Relaxed surfaces of PrNi2As2 (P4/nmm)

Miller indices refer to the conventional cell with roughly a = 4.2 Å, c = 9.4 Å. A slab's termination, or an adsorbate's site, needn't be the most stable one. Unless it was free, the lattice is the bulk crystal's, which may come from another functional.

A (112) slab with O added as an adsorbate (12 As, 12 Ni, 1 O and 6 Pr atoms), relaxed in RPBE with the first 18 atoms held:
31
Lattice="6.0347 0 0 0 11.3369 0 0 0 22.018" pbc="T T F"
As 1.587 2.405 6.797
As 4.447 2.405 6.797
Ni 0 4.113 6.755
As 0 9.913 6.756
Pr 3.017 5.271 7.324
Pr 3.017 10.942 7.344
Ni 1.283 8.135 7.658
Ni 4.752 8.135 7.658
Ni 0 0.784 7.845
As 0 6.156 7.831
Ni 3.017 2.553 8.851
As 3.017 8.415 9.226
Pr 0 3.542 9.57
As 1.539 0.85 9.759
As 4.496 0.85 9.759
Ni 1.516 6.518 9.759
Ni 4.519 6.518 9.759
Pr 0 9.495 9.948
As 3.017 4.583 10.201
Ni 3.017 10.509 10.67
As 0 6.821 11.65
Ni 0 0.947 11.697
Ni 1.425 4.929 12.092
Ni 4.61 4.929 12.092
Pr 3.017 2.117 12.182
Pr 3.017 7.626 12.363
As 0 3.147 12.669
Ni 0 8.885 12.735
As 1.567 10.629 12.703
As 4.467 10.629 12.703
O 3.017 5.499 13.089

A (112) slab with CO added as an adsorbate (12 As, 1 C, 12 Ni, 1 O and 6 Pr atoms), relaxed in RPBE with the first 18 atoms held:
32
Lattice="6.0347 0 0 0 11.3369 0 0 0 22.018" pbc="T T F"
As 1.587 2.405 6.797
As 4.447 2.405 6.797
Ni 0 4.113 6.755
As 0 9.913 6.756
Pr 3.017 5.271 7.324
Pr 3.017 10.942 7.344
Ni 1.283 8.135 7.658
Ni 4.752 8.135 7.658
Ni 0 0.784 7.845
As 0 6.156 7.831
Ni 3.017 2.553 8.851
As 3.017 8.415 9.226
Pr 0 3.542 9.57
As 1.539 0.85 9.759
As 4.496 0.85 9.759
Ni 1.516 6.518 9.759
Ni 4.519 6.518 9.759
Pr 0 9.495 9.948
As 3.017 4.618 10.295
Ni 3.017 10.471 10.61
As 0 6.892 11.644
Ni 0 0.934 11.677
Ni 1.276 4.908 11.841
Ni 4.759 4.908 11.841
Pr 3.017 2.08 12.182
Pr 3.017 7.791 12.205
As 1.52 10.605 12.615
As 4.515 10.605 12.615
As 0 3.139 12.756
Ni 0 8.763 13.109
C 0 8.261 14.808
O 0 7.93 15.923

A (112) slab with CO added as an adsorbate (12 As, 1 C, 12 Ni, 1 O and 6 Pr atoms), relaxed in RPBE with the first 18 atoms held:
32
Lattice="6.0347 0 0 0 11.3369 0 0 0 22.018" pbc="T T F"
As 1.587 2.405 6.797
As 4.447 2.405 6.797
Ni 0 4.113 6.755
As 0 9.913 6.756
Pr 3.017 5.271 7.324
Pr 3.017 10.942 7.344
Ni 1.283 8.135 7.658
Ni 4.752 8.135 7.658
Ni 0 0.784 7.845
As 0 6.156 7.831
Ni 3.017 2.553 8.851
As 3.017 8.415 9.226
Pr 0 3.542 9.57
As 1.539 0.85 9.759
As 4.496 0.85 9.759
Ni 1.516 6.518 9.759
Ni 4.519 6.518 9.759
Pr 0 9.495 9.948
As 3.017 4.589 10.128
Ni 3.017 10.509 10.657
Ni 0 0.99 11.674
As 0 6.783 11.752
Ni 1.688 4.982 12.078
Ni 4.347 4.982 12.078
Pr 3.017 2.124 12.189
Pr 3.017 7.874 12.271
As 0 3.27 12.623
Ni 0 8.921 12.725
As 1.551 10.675 12.702
As 4.483 10.675 12.702
C 3.017 5.258 13.418
O 3.018 5.522 14.59

A (112) slab (12 As, 12 Ni and 6 Pr atoms), relaxed in RPBE with the first 18 atoms held:
30
Lattice="6.0347 0 0 0 11.3369 0 0 0 22.018" pbc="T T F"
As 1.587 2.405 6.797
As 4.447 2.405 6.797
Ni 0 4.113 6.755
As 0 9.913 6.756
Pr 3.017 5.271 7.324
Pr 3.017 10.942 7.344
Ni 1.283 8.135 7.658
Ni 4.752 8.135 7.658
Ni 0 0.784 7.845
As 0 6.156 7.831
Ni 3.017 2.553 8.851
As 3.017 8.415 9.226
Pr 0 3.542 9.57
As 1.539 0.85 9.759
As 4.496 0.85 9.759
Ni 1.516 6.518 9.759
Ni 4.519 6.518 9.759
Pr 0 9.495 9.948
As 3.017 4.622 10.293
Ni 3.017 10.483 10.67
Ni 0 0.915 11.678
As 0 6.878 11.681
Ni 1.284 4.899 11.861
Ni 4.75 4.899 11.861
Pr 3.017 2.091 12.174
Pr 3.017 7.76 12.191
As 1.587 10.628 12.722
As 4.447 10.628 12.722
As 0 3.122 12.759
Ni 0 8.919 12.763

A (112) slab (20 As, 20 Ni and 10 Pr atoms), relaxed in r2SCAN:
50
Lattice="5.956 0 0 0 11.1531 0 0 0 26.9742" pbc="T T F"
As 0 9.691 7.986
As 1.568 2.367 8.064
As 4.388 2.367 8.064
Ni 0 4.01 8.138
Pr 2.978 10.715 8.483
Pr 2.978 5.177 8.605
Ni 1.256 7.938 8.87
Ni 4.7 7.938 8.87
Ni 0 0.76 9
As 0 6.018 9.181
Ni 2.978 2.505 10.068
As 2.978 8.177 10.392
As 1.498 0.839 10.844
As 4.458 0.839 10.844
Pr 0 3.542 10.975
Ni 1.514 6.367 11.034
Ni 4.442 6.367 11.034
Pr 0 9.218 11.115
As 2.978 4.506 11.569
Ni 2.978 10.276 11.601
Ni 0 0.932 12.703
As 0 6.625 12.925
Pr 2.978 2.009 13.436
Ni 1.484 4.792 13.487
Ni 4.472 4.792 13.487
Pr 2.978 7.575 13.539
As 1.515 10.368 13.487
As 4.441 10.368 13.487
As 0 2.959 14.049
Ni 0 8.651 14.271
As 2.978 5.078 15.405
Ni 2.978 10.461 15.373
Pr 0 0.366 15.86
Ni 1.514 3.217 15.94
Ni 4.442 3.217 15.94
Pr 0 6.042 15.999
As 1.498 8.744 16.13
As 4.458 8.744 16.13
As 2.978 1.407 16.582
Ni 2.978 7.079 16.907
As 0 3.566 17.794
Ni 0 8.824 17.974
Ni 1.256 1.645 18.104
Ni 4.7 1.645 18.104
Pr 2.978 4.407 18.369
Pr 2.978 10.022 18.492
Ni 0 5.573 18.836
As 1.568 7.216 18.91
As 4.388 7.216 18.91
As 0 11.046 18.988

A (100) slab (12 As, 12 Ni and 6 Pr atoms), relaxed in r2SCAN:
30
Lattice="4.2115 0 0 0 9.4297 0 0 0 26.0888" pbc="T T F"
As 3.159 4.77 7.465
As 1.053 1.2 7.776
Ni 1.053 3.68 7.802
Pr 1.053 7.076 7.899
Ni 3.159 0.159 8.19
As 1.053 4.731 9.833
Ni 3.159 5.765 9.761
Pr 3.159 2.431 9.859
Ni 1.053 9.419 9.85
As 3.159 8.173 9.998
As 1.053 1.221 11.953
Ni 1.053 3.648 11.985
As 3.159 4.742 11.952
Pr 1.053 7.075 12.033
Ni 3.159 9.421 12.072
Ni 1.053 0.008 14.017
Pr 3.159 2.355 14.056
As 1.053 4.687 14.136
Ni 3.159 5.781 14.104
As 3.159 8.208 14.136
As 1.053 1.256 16.091
Ni 3.159 0.011 16.239
Pr 1.053 6.999 16.23
Ni 1.053 3.664 16.328
As 3.159 4.699 16.256
Ni 1.053 9.271 17.899
Pr 3.159 2.354 18.189
Ni 3.159 5.75 18.287
As 3.159 8.229 18.313
As 1.053 4.66 18.624

A (101) slab (12 As, 12 Ni and 6 Pr atoms), relaxed in r2SCAN:
30
Lattice="4.2115 0 0 0 10.3274 0 0 0 27.1146" pbc="T T F"
Pr 1.053 1.746 8.066
As 3.159 3.947 8.419
Ni 1.053 4.763 9.16
As 3.159 10.131 9.18
Ni 1.053 9.073 9.298
As 1.053 6.935 10.13
Ni 3.159 2.13 10.177
As 1.053 3.054 10.692
Ni 3.159 8.136 10.657
Pr 3.159 5.176 11.586
Pr 1.053 0.022 11.705
Ni 1.053 7.342 12.472
As 3.159 2.163 12.57
Ni 1.053 3.171 13.052
As 3.159 8.374 13.117
As 1.053 5.411 13.997
Ni 3.159 0.287 14.063
As 1.053 1.295 14.545
Ni 3.159 6.443 14.643
Pr 3.159 3.436 15.41
Pr 1.053 8.609 15.528
As 3.159 0.404 16.423
Ni 1.053 5.649 16.458
Ni 1.053 1.327 16.937
As 3.159 6.85 16.985
Ni 3.159 4.712 17.817
As 1.053 3.654 17.935
Ni 3.159 9.022 17.954
As 1.053 9.838 18.695
Pr 3.159 1.711 19.048

A (111) slab (16 As, 16 Ni and 8 Pr atoms), relaxed in r2SCAN:
40
Lattice="5.956 0 0 2.978 9.8887 0 0 0 26.919" pbc="T T F"
As 1.501 3.495 7.875
As 2.936 9.614 8.311
Pr 2.958 0.812 8.565
Ni 6.017 1.984 8.848
Ni 2.923 4.216 9.538
Ni 7.675 8.123 9.618
Ni 4.241 8.157 9.584
Pr 5.978 5.408 9.885
As 4.47 2.74 10.379
As 3.003 6.361 10.382
As 1.484 2.695 10.539
As 5.96 8.768 11.011
Pr 5.951 0.061 11.481
Ni 3.02 1.259 11.621
Ni 4.458 7.192 12.106
Ni 7.451 7.163 12.106
Ni 5.901 3.271 12.225
Pr 2.979 4.467 12.769
As 5.943 5.554 13.033
As 1.513 1.811 13.447
As 4.443 1.8 13.472
As 2.991 7.946 13.886
Pr 5.955 9.033 14.15
Ni 6.011 0.34 14.694
Ni 4.476 6.308 14.813
Ni 7.439 6.336 14.813
Ni 2.936 2.351 15.298
Pr 5.961 3.55 15.438
As 2.974 4.732 15.908
As 4.472 0.916 16.38
As 1.486 0.871 16.54
As 5.931 7.139 16.537
Pr 2.956 8.092 17.034
Ni 4.693 5.343 17.335
Ni 7.215 5.377 17.301
Ni 6.011 9.284 17.381
Ni 5.895 1.627 18.071
Pr 2.998 2.799 18.354
As 5.998 3.885 18.608
As 4.455 0.116 19.044
